Relaxed structures from a DFT study of the recoil ejection of Br from the surface of initially bare monoclinic HfO2(-111), then modified (O replaced by 2 Br: 0.8 per nm²)

They can include metastable forms, forms that only their symmetry keeps from distorting, and reference structures, such as a clean host or a free molecule. Many lattices were held, and may come from another functional. Learned potentials proposed many of the starting structures, and made any amorphous part.

A slab (2 Br, 36 Hf and 71 O atoms), relaxed in r2SCAN with the first 36 atoms held:
109
Lattice="11.8704 0 0 -4.9449 11.0328 0 0 0 23.8" pbc="T T F"
O 7.925 3.174 2
O 2.319 6.852 2
O -3.286 10.529 2
O 10.59 0.415 2.448
O 4.985 4.093 2.448
O -0.62 7.771 2.448
O 4.385 0.5 2.553
O -1.22 4.177 2.553
O 5.045 7.855 2.553
O 8.164 0.628 2.949
Hf 9.442 2.306 2.904
O 2.559 4.306 2.949
Hf 3.837 5.984 2.904
O -3.046 7.983 2.949
Hf -1.768 9.662 2.904
O 1.771 1.988 3.136
O 8.036 5.665 3.136
O 2.431 9.343 3.136
Hf 3.791 2.556 3.16
Hf -1.815 6.234 3.16
Hf 4.451 9.911 3.16
Hf 6.25 0.095 3.445
Hf 0.579 0.316 3.425
Hf 0.645 3.773 3.445
Hf 6.844 3.994 3.425
Hf 6.91 7.45 3.445
Hf 1.239 7.671 3.425
O 5.826 2.099 3.943
O 0.221 5.776 3.943
O 6.486 9.454 3.943
O -0.571 2.208 4.154
O 5.695 5.886 4.154
O 0.089 9.564 4.154
O 8.513 3.061 4.492
O 2.908 6.738 4.492
O -2.697 10.416 4.492
O 3.738 2.876 5.124
O -1.869 6.586 5.126
O 4.397 10.253 5.117
O 6.631 0.174 5.497
O 1.032 3.861 5.486
O 7.299 7.532 5.493
O 0.218 0.263 5.726
O 6.496 3.945 5.727
O 0.89 7.635 5.729
Hf 5.488 2.025 6.024
Hf -0.129 5.713 6.017
Hf 6.161 9.375 6.032
O -1.39 4.113 6.173
O 4.881 7.778 6.174
O 4.227 0.425 6.257
Hf -0.279 2.245 6.267
Hf 5.982 5.918 6.263
Hf 0.356 9.613 6.312
Hf 8.548 3.553 6.491
Hf 2.947 7.195 6.452
Hf -2.692 10.881 6.497
O 9.657 1.674 6.589
O 4.036 5.349 6.551
O -1.559 9.035 6.57
Hf 8.388 0.097 6.708
Hf 2.762 3.753 6.724
Hf -2.848 7.455 6.757
O 1.77 1.835 7.016
O 8.039 5.524 7.03
O 2.422 9.184 7.037
O 7.229 1.924 7.255
O 1.621 5.61 7.252
O -3.976 9.284 7.264
O 4.533 2.919 7.61
O -1.09 6.571 7.619
O 5.115 10.186 7.599
O -0.226 2.812 8.245
O 6.01 6.384 8.267
O 0.447 10.047 8.402
O 8.817 3.57 8.597
O 3.241 7.265 8.563
O -2.36 10.932 8.621
O 2.432 3.702 8.796
O -3.204 7.375 8.839
O 3.085 11.023 8.804
Hf 2.202 9.044 9.166
O 0.144 0.164 9.264
Hf 1.376 1.798 9.334
Hf 7.598 1.994 9.304
Hf 7.7 5.467 9.327
Hf 2.019 5.681 9.3
Hf -3.582 9.383 9.432
Hf 4.491 3.254 9.565
O 6.506 3.779 9.644
Hf -1.1 6.905 9.573
O 0.948 7.494 9.618
Hf 5.14 10.602 9.55
O 5.684 1.431 9.776
Hf -1.192 3.499 9.83
O 0.135 5.162 9.838
O 6.365 8.868 9.832
Hf 5.121 7.159 9.856
Hf -0.7 10.896 9.855
O -1.532 8.874 9.968
O 9.475 1.604 10.16
O 3.292 1.762 10.214
O 3.888 5.31 10.173
O -2.313 5.361 10.275
O 3.944 9.015 10.252
O 0.285 2.584 10.738
O 6.621 6.293 10.747
Br 1.129 9.988 11.629
Br -3.077 10.546 11.831
